Relaxed structures from a DFT study of SiI2CH2CHCH2 adsorbed on Ni-terminated δ-Ni2Si(100) (axes b < a < c)

They can include metastable forms and reference structures, such as a clean host or a free molecule. Learned potentials proposed many of the starting structures, and made any amorphous part.

A slab (C3H5I2Ni48Si25), relaxed in rev-vdW-DF2 with the first 32 atoms held:
83
Lattice="10.2355 0 0 -0.551 10.2207 0 0 0 22.5" pbc="T T F"
Ni 0.311 1.679 6
Ni 7.85 4.234 6
Ni 5.154 6.789 6
Ni 2.457 9.344 6
Ni 4.737 0.949 6.646
Ni 2.041 3.504 6.646
Ni 9.58 6.059 6.646
Ni 6.883 8.614 6.646
Si 9.008 0.055 6.872
Si 6.311 2.61 6.872
Si 3.615 5.165 6.872
Si 0.918 7.72 6.872
Si 2.542 1.332 7.232
Si -0.155 3.887 7.232
Si 7.384 6.443 7.232
Si 4.687 8.998 7.232
Ni 8.507 2.226 7.459
Ni 5.81 4.782 7.459
Ni 3.114 7.337 7.459
Ni 0.417 9.892 7.459
Ni 6.777 0.401 8.104
Ni 4.081 2.956 8.104
Ni 1.384 5.511 8.104
Ni 8.923 8.067 8.104
Ni 0.762 2.154 8.508
Ni 8.3 4.709 8.508
Ni 5.604 7.264 8.508
Ni 2.907 9.819 8.508
Ni 9.268 0.329 9.154
Ni 6.571 2.884 9.154
Ni 3.874 5.439 9.154
Ni 1.178 7.994 9.154
Si 5.002 1.223 9.314
Si 2.295 3.785 9.331
Si 9.84 6.334 9.336
Si 7.146 8.882 9.333
Si 3.368 7.604 9.69
Si 8.745 2.477 9.782
Si 6.027 5.03 9.795
Si 0.654 10.129 9.79
Ni 2.787 1.581 9.906
Ni 0.099 4.158 9.927
Ni 7.614 6.681 9.928
Ni 4.927 9.255 9.914
Ni 9.329 8.509 10.524
Ni 7.22 0.82 10.573
Ni 4.479 3.395 10.591
Ni 1.892 6.074 10.624
Ni 0.359 1.733 11.039
Ni 7.889 4.28 11.05
Ni 5.039 6.812 11.093
Ni 2.477 9.224 11.08
Ni 4.678 0.881 11.554
Ni 2.05 3.503 11.57
Ni 9.579 6.043 11.563
Ni 6.842 8.562 11.565
Si 6.298 2.59 11.957
Si 2.47 1.312 12.186
Ni 8.511 2.193 12.236
Ni 5.771 4.768 12.243
Si 3.541 5.148 12.176
Si 0.892 7.662 12.206
Si 4.666 8.91 12.193
Ni 0.375 9.863 12.218
Si 8.378 10.179 12.177
Si -0.15 3.885 12.257
Si 7.371 6.414 12.262
Ni 3.112 7.361 12.835
Ni 1.351 5.491 12.935
Ni 8.906 8.015 12.873
Ni 6.673 0.407 12.959
Ni 4.086 2.813 13.009
Si 4.711 0.84 14
C 3.646 8.299 14.677
H 2.109 9.829 14.698
C 2.788 7.185 14.843
H 4.717 8.127 14.845
C 3.179 9.711 14.947
H 1.749 7.359 15.138
H 3.218 6.237 15.177
I 7.153 0.503 15.428
I 4.097 3.084 15.524
H 3.292 9.929 16.023

A slab (C3H5I2Ni48Si25), relaxed in rev-vdW-DF2 with the first 32 atoms held:
83
Lattice="10.2355 0 0 -0.551 10.2207 0 0 0 22.5" pbc="T T F"
Ni 0.311 1.679 6
Ni 7.85 4.234 6
Ni 5.154 6.789 6
Ni 2.457 9.344 6
Ni 4.737 0.949 6.646
Ni 2.041 3.504 6.646
Ni 9.58 6.059 6.646
Ni 6.883 8.614 6.646
Si 9.008 0.055 6.872
Si 6.311 2.61 6.872
Si 3.615 5.165 6.872
Si 0.918 7.72 6.872
Si 2.542 1.332 7.232
Si -0.155 3.887 7.232
Si 7.384 6.443 7.232
Si 4.687 8.998 7.232
Ni 8.507 2.226 7.459
Ni 5.81 4.782 7.459
Ni 3.114 7.337 7.459
Ni 0.417 9.892 7.459
Ni 6.777 0.401 8.104
Ni 4.081 2.956 8.104
Ni 1.384 5.511 8.104
Ni 8.923 8.067 8.104
Ni 0.762 2.154 8.508
Ni 8.3 4.709 8.508
Ni 5.604 7.264 8.508
Ni 2.907 9.819 8.508
Ni 9.268 0.329 9.154
Ni 6.571 2.884 9.154
Ni 3.874 5.439 9.154
Ni 1.178 7.994 9.154
Si 4.994 1.239 9.34
Si 9.851 6.329 9.337
Si 7.139 8.88 9.258
Si 2.306 3.777 9.351
Si 8.755 2.496 9.696
Si 6.045 5.005 9.806
Si 3.344 7.584 9.79
Si 0.644 10.132 9.79
Ni 2.771 1.574 9.937
Ni 0.089 4.137 9.922
Ni 7.619 6.678 9.881
Ni 4.94 9.274 9.883
Ni 4.476 3.407 10.538
Ni 1.811 5.945 10.534
Ni 9.364 8.46 10.581
Ni 7.233 0.993 10.677
Ni 0.247 1.734 11.067
Ni 7.894 4.113 11.111
Ni 5.172 6.808 11.057
Ni 2.498 9.396 11.06
Ni 6.862 8.586 11.464
Ni 4.764 0.924 11.571
Ni 2.028 3.458 11.583
Ni 9.508 6.026 11.563
Si 8.977 0.052 11.883
Si -0.171 3.857 12.213
Ni 5.78 4.728 12.227
Si 7.33 6.413 12.179
Ni 3.059 7.3 12.233
Si 0.813 7.643 12.225
Si 4.664 8.942 12.162
Ni 0.398 9.874 12.238
Si 2.549 1.306 12.266
Si 6.32 2.517 12.306
Si 3.545 5.082 12.305
Ni 8.584 2.195 12.827
Ni 4.08 2.901 12.898
Ni 1.33 5.468 12.873
Ni 6.771 0.238 13.028
Ni 8.8 8.082 13.001
Si 8.039 9.822 14.27
H 0.167 2.727 14.677
H 8.3 4.007 14.678
C 9.457 2.192 14.818
C 8.272 2.92 14.783
H 7.354 2.504 15.204
H 0.375 0.447 15.356
C 9.568 0.801 15.374
I 5.53 9.956 15.44
I 8.767 7.426 15.472
H 9.201 0.739 16.411

A slab (C3H5I2Ni48Si25), relaxed in rev-vdW-DF2 with the first 32 atoms held:
83
Lattice="10.2355 0 0 -0.551 10.2207 0 0 0 22.5" pbc="T T F"
Ni 0.311 1.679 6
Ni 7.85 4.234 6
Ni 5.154 6.789 6
Ni 2.457 9.344 6
Ni 4.737 0.949 6.646
Ni 2.041 3.504 6.646
Ni 9.58 6.059 6.646
Ni 6.883 8.614 6.646
Si 9.008 0.055 6.872
Si 6.311 2.61 6.872
Si 3.615 5.165 6.872
Si 0.918 7.72 6.872
Si 2.542 1.332 7.232
Si -0.155 3.887 7.232
Si 7.384 6.443 7.232
Si 4.687 8.998 7.232
Ni 8.507 2.226 7.459
Ni 5.81 4.782 7.459
Ni 3.114 7.337 7.459
Ni 0.417 9.892 7.459
Ni 6.777 0.401 8.104
Ni 4.081 2.956 8.104
Ni 1.384 5.511 8.104
Ni 8.923 8.067 8.104
Ni 0.762 2.154 8.508
Ni 8.3 4.709 8.508
Ni 5.604 7.264 8.508
Ni 2.907 9.819 8.508
Ni 9.268 0.329 9.154
Ni 6.571 2.884 9.154
Ni 3.874 5.439 9.154
Ni 1.178 7.994 9.154
Si 5.006 1.214 9.323
Si 2.302 3.782 9.297
Si 9.835 6.344 9.335
Si 7.148 8.891 9.343
Si 0.671 10.157 9.696
Si 8.741 2.46 9.792
Si 6.047 5.03 9.781
Si 3.33 7.581 9.795
Ni 2.783 1.591 9.892
Ni 0.085 4.136 9.9
Ni 7.64 6.716 9.93
Ni 4.918 9.232 9.924
Ni 7.188 0.834 10.527
Ni 4.517 3.367 10.58
Ni 1.774 5.96 10.59
Ni 9.441 8.646 10.652
Ni 7.89 4.287 11.041
Ni 0.322 1.559 11.084
Ni 5.191 6.828 11.052
Ni 2.356 9.356 11.092
Ni 4.703 0.894 11.549
Ni 1.978 3.441 11.527
Ni 9.588 6.057 11.571
Ni 6.881 8.598 11.569
Si 3.591 5.135 11.954
Si 2.527 1.25 12.145
Ni 8.456 2.193 12.217
Si 6.226 2.508 12.178
Si 10.001 3.867 12.179
Ni 5.799 4.735 12.239
Ni 3.072 7.312 12.246
Si 0.836 7.706 12.226
Si 7.372 6.422 12.252
Si 4.674 8.963 12.256
Si 8.437 10.209 12.279
Ni 0.455 9.953 12.838
Ni 6.755 0.347 12.882
Ni 8.866 8.016 12.934
Ni 3.941 2.94 12.98
Ni 1.393 5.356 13.006
Si 1.94 3.316 13.95
H 2.816 0.105 14.803
C 0.724 0.662 14.812
C 1.228 9.978 14.785
H 10.059 2.608 14.937
C 0.828 2.156 15.01
H 9.972 0.267 15.076
H 1.067 8.947 15.108
I 4.486 2.875 15.425
I 1.527 5.617 15.513
H 1.168 2.33 16.047

A slab (C3H5I2Ni48Si25), relaxed in rev-vdW-DF2 with the first 32 atoms held:
83
Lattice="10.2355 0 0 -0.551 10.2207 0 0 0 22.5" pbc="T T F"
Ni 0.311 1.679 6
Ni 7.85 4.234 6
Ni 5.154 6.789 6
Ni 2.457 9.344 6
Ni 4.737 0.949 6.646
Ni 2.041 3.504 6.646
Ni 9.58 6.059 6.646
Ni 6.883 8.614 6.646
Si 9.008 0.055 6.872
Si 6.311 2.61 6.872
Si 3.615 5.165 6.872
Si 0.918 7.72 6.872
Si 2.542 1.332 7.232
Si -0.155 3.887 7.232
Si 7.384 6.443 7.232
Si 4.687 8.998 7.232
Ni 8.507 2.226 7.459
Ni 5.81 4.782 7.459
Ni 3.114 7.337 7.459
Ni 0.417 9.892 7.459
Ni 6.777 0.401 8.104
Ni 4.081 2.956 8.104
Ni 1.384 5.511 8.104
Ni 8.923 8.067 8.104
Ni 0.762 2.154 8.508
Ni 8.3 4.709 8.508
Ni 5.604 7.264 8.508
Ni 2.907 9.819 8.508
Ni 9.268 0.329 9.154
Ni 6.571 2.884 9.154
Ni 3.874 5.439 9.154
Ni 1.178 7.994 9.154
Si 4.988 1.228 9.345
Si 2.304 3.772 9.345
Si 9.846 6.321 9.291
Si 7.134 8.89 9.311
Si 0.653 10.141 9.749
Si 8.73 2.472 9.778
Si 6.038 5.025 9.785
Si 3.346 7.583 9.792
Ni 2.776 1.581 9.942
Ni 0.086 4.127 9.925
Ni 7.632 6.703 9.881
Ni 4.913 9.245 9.928
Ni 4.495 3.413 10.537
Ni 1.835 5.936 10.537
Ni 7.141 0.85 10.579
Ni 9.371 8.522 10.585
Ni 0.354 1.675 11.045
Ni 7.898 4.314 11.039
Ni 5.215 6.831 11.053
Ni 2.411 9.384 11.083
Ni 9.579 6.062 11.51
Ni 6.889 8.594 11.547
Ni 4.706 0.9 11.58
Ni 2.009 3.486 11.581
Si 8.941 0.025 12.013
Si 0.898 7.676 12.108
Ni 8.482 2.25 12.17
Si 6.226 2.522 12.22
Ni 5.794 4.747 12.24
Si 7.379 6.425 12.183
Ni 3.127 7.312 12.228
Si 2.505 1.311 12.275
Si -0.163 3.894 12.256
Si 3.551 5.088 12.286
Si 4.71 8.992 12.253
Ni 0.338 9.88 12.428
Ni 4.034 2.914 12.883
Ni 1.344 5.51 12.886
Ni 6.817 0.379 13.019
Ni 8.94 8.002 13.003
Si 9.696 9.628 14.499
C 7.468 0.027 15.012
C 6.408 0.931 14.972
H 5.383 0.588 15.126
H 9.068 1.486 15.136
H 6.59 1.995 15.149
H 6.68 9.187 15.15
C 8.879 0.422 15.364
I 8.912 7.145 15.401
I 1.522 9.953 15.914
H 9.032 0.287 16.451
